Relaxed structures from a DFT study of star-C4 adsorbed on Si-terminated tetragonal WSi2(112)

They can include metastable forms and reference structures, such as a clean host or a free molecule. Learned potentials proposed many of the starting structures, and made any amorphous part.

A slab (C4Si60W24), relaxed in rev-vdW-DF2 with the first 48 atoms held:
88
Lattice="12.8777 0 0 -3.2607 9.6582 0 0 0 22.5" pbc="T T F"
Si 3.079 3.092 6
Si 9.518 3.092 6
Si -0.154 6.311 6
Si 6.285 6.311 6
Si 3.051 9.531 6
Si 9.49 9.531 6
Si 5.51 2.3 6.67
Si 11.949 2.3 6.67
Si 2.276 5.519 6.67
Si 8.715 5.519 6.67
Si -0.957 8.739 6.67
Si 5.482 8.739 6.67
W 1.479 1.485 7.322
W 7.918 1.485 7.322
W 4.685 4.705 7.322
W 11.124 4.705 7.322
W 1.451 7.924 7.322
W 7.89 7.924 7.322
Si 3.887 0.671 7.973
Si 10.326 0.671 7.973
Si 0.654 3.89 7.973
Si 7.093 3.89 7.973
Si 3.86 7.109 7.973
Si 10.299 7.109 7.973
Si 3.085 3.098 8.643
Si 9.524 3.098 8.643
Si -0.148 6.317 8.643
Si 6.29 6.317 8.643
Si 3.057 9.537 8.643
Si 9.496 9.537 8.643
W 5.493 2.283 9.294
W 11.932 2.283 9.294
W 2.26 5.503 9.294
W 8.699 5.503 9.294
W -0.973 8.722 9.294
W 5.465 8.722 9.294
Si 1.462 1.468 9.946
Si 7.901 1.468 9.946
Si 4.668 4.688 9.946
Si 11.107 4.688 9.946
Si 1.435 7.907 9.946
Si 7.874 7.907 9.946
Si 3.893 0.676 10.616
Si 10.332 0.676 10.616
Si 0.66 3.896 10.616
Si 7.099 3.896 10.616
Si 3.866 7.115 10.616
Si 10.304 7.115 10.616
W 3.051 9.531 11.228
W 3.071 3.102 11.296
W 9.516 3.081 11.278
W -0.159 6.299 11.259
W 6.275 6.315 11.3
W 9.511 9.536 11.344
Si 5.48 2.271 11.947
Si 11.95 2.284 11.902
Si 2.28 5.534 11.909
Si 8.707 5.491 11.876
Si -0.966 8.695 11.875
Si 5.42 8.769 11.905
Si 7.946 1.475 12.591
Si 1.468 7.926 12.583
Si 4.667 4.74 12.745
Si 11.086 4.666 12.732
Si 7.842 7.86 12.689
Si 1.444 1.529 12.829
W 3.89 0.637 13.176
W 10.368 0.713 13.211
W 0.665 3.923 13.155
W 7.117 3.878 13.198
W 10.339 7.093 13.209
W 3.85 7.243 13.224
Si -0.108 6.226 13.832
Si 9.452 3.059 13.893
Si 6.245 6.237 13.942
Si 9.403 9.357 13.938
Si 3.047 3.465 13.954
Si 11.793 2.647 14.422
Si 8.74 5.547 14.365
Si 5.722 8.641 14.377
C 2.011 0.663 14.489
Si 2.234 5.728 14.484
Si -0.782 8.492 14.491
Si 5.842 2.078 14.562
Si 2.582 9.298 14.621
C 3.988 2.18 14.911
C 3.285 0.971 15.216
C 0.764 9.327 15.255

A slab (C4Si60W24), relaxed in rev-vdW-DF2 with the first 48 atoms held:
88
Lattice="12.8777 0 0 -3.2607 9.6582 0 0 0 22.5" pbc="T T F"
Si 3.079 3.092 6
Si 9.518 3.092 6
Si -0.154 6.311 6
Si 6.285 6.311 6
Si 3.051 9.531 6
Si 9.49 9.531 6
Si 5.51 2.3 6.67
Si 11.949 2.3 6.67
Si 2.276 5.519 6.67
Si 8.715 5.519 6.67
Si -0.957 8.739 6.67
Si 5.482 8.739 6.67
W 1.479 1.485 7.322
W 7.918 1.485 7.322
W 4.685 4.705 7.322
W 11.124 4.705 7.322
W 1.451 7.924 7.322
W 7.89 7.924 7.322
Si 3.887 0.671 7.973
Si 10.326 0.671 7.973
Si 0.654 3.89 7.973
Si 7.093 3.89 7.973
Si 3.86 7.109 7.973
Si 10.299 7.109 7.973
Si 3.085 3.098 8.643
Si 9.524 3.098 8.643
Si -0.148 6.317 8.643
Si 6.29 6.317 8.643
Si 3.057 9.537 8.643
Si 9.496 9.537 8.643
W 5.493 2.283 9.294
W 11.932 2.283 9.294
W 2.26 5.503 9.294
W 8.699 5.503 9.294
W -0.973 8.722 9.294
W 5.465 8.722 9.294
Si 1.462 1.468 9.946
Si 7.901 1.468 9.946
Si 4.668 4.688 9.946
Si 11.107 4.688 9.946
Si 1.435 7.907 9.946
Si 7.874 7.907 9.946
Si 3.893 0.676 10.616
Si 10.332 0.676 10.616
Si 0.66 3.896 10.616
Si 7.099 3.896 10.616
Si 3.866 7.115 10.616
Si 10.304 7.115 10.616
W 3.092 3.088 11.287
W 9.515 3.093 11.311
W -0.17 6.31 11.275
W 6.288 6.3 11.315
W 3.041 9.543 11.272
W 9.49 9.526 11.275
Si 5.525 2.293 11.907
Si 11.94 2.291 11.89
Si 2.267 5.504 11.881
Si 8.706 5.507 11.938
Si -0.962 8.741 11.863
Si 5.463 8.729 11.887
Si 1.466 1.468 12.702
Si 7.904 1.475 12.726
Si 4.656 4.706 12.719
Si 11.104 4.684 12.709
Si 1.399 7.916 12.713
Si 7.871 7.898 12.683
W 10.373 0.64 13.147
W 3.822 7.153 13.147
W 3.917 0.689 13.197
W 0.667 3.926 13.17
W 10.332 7.161 13.178
W 7.167 3.926 13.294
Si 2.934 3.148 13.894
Si -0.235 6.297 13.883
Si 2.989 9.516 13.897
Si 9.47 9.499 13.881
Si 9.732 2.856 13.981
Si 6 6.449 13.994
Si -0.701 2.178 14.428
Si 2.08 5.818 14.398
Si -0.935 8.833 14.359
Si 5.293 9.02 14.406
Si 5.111 2.488 14.457
Si 8.927 5.77 14.605
C 8.79 3.956 15.045
C 7.108 5.514 15.05
C 6.494 3.034 15.342
C 7.368 4.093 15.464

A slab (C4Si60W24), relaxed in rev-vdW-DF2 with the first 48 atoms held:
88
Lattice="12.8777 0 0 -3.2607 9.6582 0 0 0 22.5" pbc="T T F"
Si 3.079 3.092 6
Si 9.518 3.092 6
Si -0.154 6.311 6
Si 6.285 6.311 6
Si 3.051 9.531 6
Si 9.49 9.531 6
Si 5.51 2.3 6.67
Si 11.949 2.3 6.67
Si 2.276 5.519 6.67
Si 8.715 5.519 6.67
Si -0.957 8.739 6.67
Si 5.482 8.739 6.67
W 1.479 1.485 7.322
W 7.918 1.485 7.322
W 4.685 4.705 7.322
W 11.124 4.705 7.322
W 1.451 7.924 7.322
W 7.89 7.924 7.322
Si 3.887 0.671 7.973
Si 10.326 0.671 7.973
Si 0.654 3.89 7.973
Si 7.093 3.89 7.973
Si 3.86 7.109 7.973
Si 10.299 7.109 7.973
Si 3.085 3.098 8.643
Si 9.524 3.098 8.643
Si -0.148 6.317 8.643
Si 6.29 6.317 8.643
Si 3.057 9.537 8.643
Si 9.496 9.537 8.643
W 5.493 2.283 9.294
W 11.932 2.283 9.294
W 2.26 5.503 9.294
W 8.699 5.503 9.294
W -0.973 8.722 9.294
W 5.465 8.722 9.294
Si 1.462 1.468 9.946
Si 7.901 1.468 9.946
Si 4.668 4.688 9.946
Si 11.107 4.688 9.946
Si 1.435 7.907 9.946
Si 7.874 7.907 9.946
Si 3.893 0.676 10.616
Si 10.332 0.676 10.616
Si 0.66 3.896 10.616
Si 7.099 3.896 10.616
Si 3.866 7.115 10.616
Si 10.304 7.115 10.616
W 9.515 3.096 11.222
W 3.093 3.084 11.32
W -0.163 6.307 11.271
W 6.285 6.302 11.328
W 3.052 9.542 11.261
W 9.478 9.529 11.288
Si 5.527 2.286 11.896
Si 11.875 2.3 11.906
Si 2.259 5.492 11.901
Si 8.726 5.5 11.949
Si -0.946 8.733 11.865
Si 5.45 8.729 11.934
Si 7.958 1.504 12.491
Si 11.127 4.715 12.602
Si 1.438 1.449 12.73
Si 7.842 7.937 12.748
Si 4.688 4.677 12.773
Si 1.402 7.896 12.764
W 3.818 7.087 13.141
W 3.938 0.682 13.192
W 10.3 0.717 13.232
W 0.652 3.915 13.202
W 10.336 7.17 13.172
W 7.24 3.898 13.265
Si 2.973 3.094 13.927
Si -0.235 6.304 13.877
Si 3.038 9.47 13.862
Si 9.439 9.502 13.91
Si 6.058 6.527 14.026
Si 12.037 2.262 14.36
Si 5.233 2.478 14.435
Si 2.093 5.793 14.444
Si -1.006 8.926 14.352
Si 5.337 8.842 14.508
Si 8.98 5.713 14.575
Si 8.707 2.122 14.745
C 8.857 3.927 15.026
C 7.119 5.446 15.016
C 6.846 2.771 15.286
C 7.434 4.09 15.432

A slab (C4Si60W24), relaxed in rev-vdW-DF2 with the first 48 atoms held:
88
Lattice="12.8777 0 0 -3.2607 9.6582 0 0 0 22.5" pbc="T T F"
Si 3.079 3.092 6
Si 9.518 3.092 6
Si -0.154 6.311 6
Si 6.285 6.311 6
Si 3.051 9.531 6
Si 9.49 9.531 6
Si 5.51 2.3 6.67
Si 11.949 2.3 6.67
Si 2.276 5.519 6.67
Si 8.715 5.519 6.67
Si -0.957 8.739 6.67
Si 5.482 8.739 6.67
W 1.479 1.485 7.322
W 7.918 1.485 7.322
W 4.685 4.705 7.322
W 11.124 4.705 7.322
W 1.451 7.924 7.322
W 7.89 7.924 7.322
Si 3.887 0.671 7.973
Si 10.326 0.671 7.973
Si 0.654 3.89 7.973
Si 7.093 3.89 7.973
Si 3.86 7.109 7.973
Si 10.299 7.109 7.973
Si 3.085 3.098 8.643
Si 9.524 3.098 8.643
Si -0.148 6.317 8.643
Si 6.29 6.317 8.643
Si 3.057 9.537 8.643
Si 9.496 9.537 8.643
W 5.493 2.283 9.294
W 11.932 2.283 9.294
W 2.26 5.503 9.294
W 8.699 5.503 9.294
W -0.973 8.722 9.294
W 5.465 8.722 9.294
Si 1.462 1.468 9.946
Si 7.901 1.468 9.946
Si 4.668 4.688 9.946
Si 11.107 4.688 9.946
Si 1.435 7.907 9.946
Si 7.874 7.907 9.946
Si 3.893 0.676 10.616
Si 10.332 0.676 10.616
Si 0.66 3.896 10.616
Si 7.099 3.896 10.616
Si 3.866 7.115 10.616
Si 10.304 7.115 10.616
W 6.282 6.316 11.248
W 3.082 3.091 11.281
W 9.509 3.114 11.299
W -0.153 6.304 11.281
W 3.047 9.525 11.266
W 9.491 9.526 11.296
Si 5.531 2.293 11.883
Si 2.259 5.512 11.891
Si 8.703 5.5 11.932
Si -0.943 8.714 11.926
Si 5.434 8.741 11.936
Si 11.955 2.28 11.965
Si 7.854 7.956 12.453
Si 1.501 1.512 12.715
Si 7.901 1.465 12.732
Si 11.106 4.701 12.702
Si 1.469 7.91 12.72
Si 4.652 4.65 12.751
W 10.281 0.711 13.15
W 3.963 0.685 13.162
W 0.665 3.912 13.214
W 7.137 3.95 13.245
W 3.898 7.09 13.219
W 10.233 7.12 13.217
Si 3.047 3.045 13.914
Si 9.495 3.036 13.917
Si -0.226 6.277 13.886
Si 6.314 6.327 13.851
Si 3.023 9.581 13.891
Si -2.837 9.505 13.973
C 7.964 7.52 14.326
Si 5.459 2.457 14.399
Si 2.356 5.502 14.367
Si 11.766 2.319 14.609
Si 8.704 5.689 14.638
Si -0.642 8.627 14.551
C 6.172 9.274 14.721
C 7.567 8.926 14.831
C 11.762 0.387 14.856
Si 4.594 8.564 15.362

A slab (C4Si60W24), relaxed in rev-vdW-DF2 with the first 48 atoms held:
88
Lattice="12.8777 0 0 -3.2607 9.6582 0 0 0 22.5" pbc="T T F"
Si 3.079 3.092 6
Si 9.518 3.092 6
Si -0.154 6.311 6
Si 6.285 6.311 6
Si 3.051 9.531 6
Si 9.49 9.531 6
Si 5.51 2.3 6.67
Si 11.949 2.3 6.67
Si 2.276 5.519 6.67
Si 8.715 5.519 6.67
Si -0.957 8.739 6.67
Si 5.482 8.739 6.67
W 1.479 1.485 7.322
W 7.918 1.485 7.322
W 4.685 4.705 7.322
W 11.124 4.705 7.322
W 1.451 7.924 7.322
W 7.89 7.924 7.322
Si 3.887 0.671 7.973
Si 10.326 0.671 7.973
Si 0.654 3.89 7.973
Si 7.093 3.89 7.973
Si 3.86 7.109 7.973
Si 10.299 7.109 7.973
Si 3.085 3.098 8.643
Si 9.524 3.098 8.643
Si -0.148 6.317 8.643
Si 6.29 6.317 8.643
Si 3.057 9.537 8.643
Si 9.496 9.537 8.643
W 5.493 2.283 9.294
W 11.932 2.283 9.294
W 2.26 5.503 9.294
W 8.699 5.503 9.294
W -0.973 8.722 9.294
W 5.465 8.722 9.294
Si 1.462 1.468 9.946
Si 7.901 1.468 9.946
Si 4.668 4.688 9.946
Si 11.107 4.688 9.946
Si 1.435 7.907 9.946
Si 7.874 7.907 9.946
Si 3.893 0.676 10.616
Si 10.332 0.676 10.616
Si 0.66 3.896 10.616
Si 7.099 3.896 10.616
Si 3.866 7.115 10.616
Si 10.304 7.115 10.616
W 3.075 3.104 11.331
W 9.524 3.079 11.299
W -0.158 6.309 11.307
W 6.275 6.306 11.256
W 3.043 9.53 11.272
W 9.503 9.54 11.327
Si 5.501 2.275 11.907
Si 11.927 2.281 11.916
Si 2.258 5.525 11.897
Si 8.719 5.496 11.865
Si -0.997 8.735 11.948
Si 5.47 8.724 11.871
Si 1.503 1.525 12.52
Si 7.868 1.45 12.74
Si 4.713 4.739 12.66
Si 1.431 7.94 12.703
Si 7.832 7.873 12.656
Si 11.095 4.658 12.771
W 10.352 0.647 13.18
W 0.674 3.926 13.245
W 7.134 3.926 13.156
W 10.299 7.077 13.161
W 3.887 7.153 13.175
W 3.886 0.679 13.273
Si 9.378 3.079 13.906
Si -0.207 6.311 13.93
Si 6.219 6.321 13.893
Si 2.984 9.535 13.914
Si 3.108 3.38 14.065
Si 9.201 9.2 14.194
Si 11.576 2.467 14.44
Si 5.452 2.631 14.401
Si 2.199 5.794 14.409
Si 8.543 5.787 14.36
Si 5.357 8.966 14.372
Si -1.033 8.726 14.48
C 2.617 1.688 14.599
C 0.421 2.622 14.934
C 1.293 1.492 15.151
C 0.924 0.131 15.312
